Relaxed structures: I-42m Cu2CdSiTe4(001) on Fm-3m NiO(100)

1 cell of Cu2CdSiTe4(001) on 2 of NiO(100), with [100] along [01-1]; the film is strained by −4.0% and −4.2% in the plane and +5.5% along its normal. The learned potential PET-MAD placed the film on the substrate, for up to three pairs of terminations. DFT then relaxed up to 6 Å on each side of the interface, with the rest of the substrate held and the rest of the film rigid, and the same atoms of each slab alone.

The interface (4 Cd, 8 Cu, 36 Ni, 36 O, 4 Si and 16 Te atoms), relaxed in r2SCAN+rVV10:
104
Lattice="0 5.8625 0 -5.8727 0 0 0 0 56" pbc="T T F"
O -4.407 1.442 7.057
O -1.47 1.442 7.057
Ni -2.939 2.907 7.072
Ni -0.003 2.907 7.072
O -4.407 4.373 7.057
O -1.471 4.373 7.057
Ni -2.939 5.839 7.069
Ni -0.003 5.839 7.069
Ni -4.407 1.441 9.168
Ni -1.471 1.441 9.168
O -2.939 2.906 9.189
O -0.003 2.906 9.189
Ni -4.407 4.372 9.168
Ni -1.471 4.372 9.168
O -2.938 5.838 9.186
O -0.002 5.838 9.186
O -4.405 1.441 11.289
O -1.469 1.441 11.289
Ni -2.937 2.906 11.271
Ni -0.001 2.906 11.271
O -4.406 4.372 11.289
O -1.469 4.372 11.289
Ni -2.938 5.838 11.271
Ni -0.001 5.838 11.271
Ni -4.404 1.44 13.381
Ni -1.468 1.44 13.381
O -2.936 2.906 13.381
O 0 2.906 13.381
Ni -4.404 4.371 13.381
Ni -1.468 4.371 13.381
O -2.936 5.837 13.381
O 0 5.837 13.381
O -4.404 1.445 15.455
O -1.468 1.445 15.455
Ni -2.936 2.911 15.455
Ni 0 2.911 15.455
O -4.404 4.376 15.455
O -1.468 4.376 15.455
Ni -2.936 5.842 15.455
Ni 0 5.842 15.455
Ni -4.404 1.45 17.53
Ni -1.468 1.45 17.53
O -2.936 2.916 17.53
O 0 2.916 17.53
Ni -4.404 4.382 17.53
Ni -1.468 4.382 17.53
O -2.936 5.847 17.53
O 0 5.847 17.53
O -4.404 1.451 19.614
O -1.467 1.452 19.614
Ni -2.934 2.917 19.617
Ni 0 2.917 19.622
O -4.404 4.383 19.612
O -1.468 4.383 19.617
Ni -2.934 5.849 19.622
Ni 0 5.849 19.617
Ni -4.404 1.456 21.698
Ni -1.467 1.455 21.72
O -2.925 2.922 21.702
O -0.008 2.921 21.711
Ni -4.403 4.386 21.703
Ni -1.467 4.387 21.705
O -2.926 5.849 21.71
O -0.008 5.845 21.702
O -4.404 1.463 23.717
O -4.403 4.395 23.718
Ni -5.848 0.023 23.757
Ni -2.958 0.004 23.814
O -1.466 1.463 23.771
Ni -5.849 2.922 23.815
Ni -2.96 2.908 23.759
O -1.469 4.394 23.799
Cu -1.46 4.379 25.817
Te -3.193 0.004 26.81
Te -5.602 2.89 26.808
Cd -1.463 1.449 28.452
Si -4.4 4.38 28.477
Te -3.034 3.024 30.128
Te -5.767 5.734 30.128
Cu -4.4 1.447 31.572
Cu -1.464 4.378 31.572
Te -2.821 0.093 33.023
Te -0.106 2.803 33.023
Si -1.464 1.449 34.681
Cd -4.4 4.381 34.678
Te -0.106 0.091 36.337
Te -2.823 2.804 36.336
Cu -4.4 1.447 37.787
Cu -1.464 4.378 37.787
Te -5.757 3.024 39.238
Te -3.042 5.734 39.238
Cd -1.464 1.45 40.894
Si -4.4 4.38 40.896
Te -3.042 3.022 42.552
Te -5.759 5.735 42.551
Cu -4.4 1.447 44.003
Cu -1.464 4.378 44.002
Te -0.077 2.811 45.446
Te -2.856 0.083 45.451
Si -1.466 1.45 47.066
Cd -4.404 4.374 47.201
Cu -4.407 1.489 48.811
Te -2.535 2.975 48.771
Te -0.362 5.81 48.774

The strained slab of I-42m Cu2CdSiTe4(001) alone (4 Cd, 8 Cu, 4 Si and 16 Te atoms), relaxed in r2SCAN+rVV10:
32
Lattice="0 5.8625 0 -5.8727 0 0 0 0 35.84" pbc="T T F"
Te -3.303 0.033 6.924
Te -5.497 2.858 6.922
Cu -1.465 4.375 6.885
Cd -1.463 1.447 8.522
Si -4.401 4.377 8.641
Te -3.013 3.013 10.261
Te -5.79 5.738 10.261
Cu -4.402 1.444 11.703
Cu -1.465 4.375 11.703
Te -2.822 0.089 13.153
Te -0.107 2.8 13.154
Si -1.466 1.446 14.811
Cd -4.402 4.378 14.809
Te -0.107 0.088 16.467
Te -2.825 2.8 16.466
Cu -4.402 1.444 17.918
Cu -1.466 4.375 17.918
Te -5.759 3.021 19.369
Te -3.043 5.731 19.369
Cd -1.466 1.446 21.024
Si -4.402 4.377 21.026
Te -3.044 3.019 22.682
Te -5.761 5.731 22.681
Cu -4.402 1.444 24.133
Cu -1.465 4.375 24.133
Te -2.858 0.08 25.582
Te -0.079 2.807 25.577
Si -1.467 1.446 27.197
Cd -4.406 4.37 27.332
Cu -4.409 1.486 28.942
Te -2.537 2.972 28.902
Te -0.364 5.807 28.905
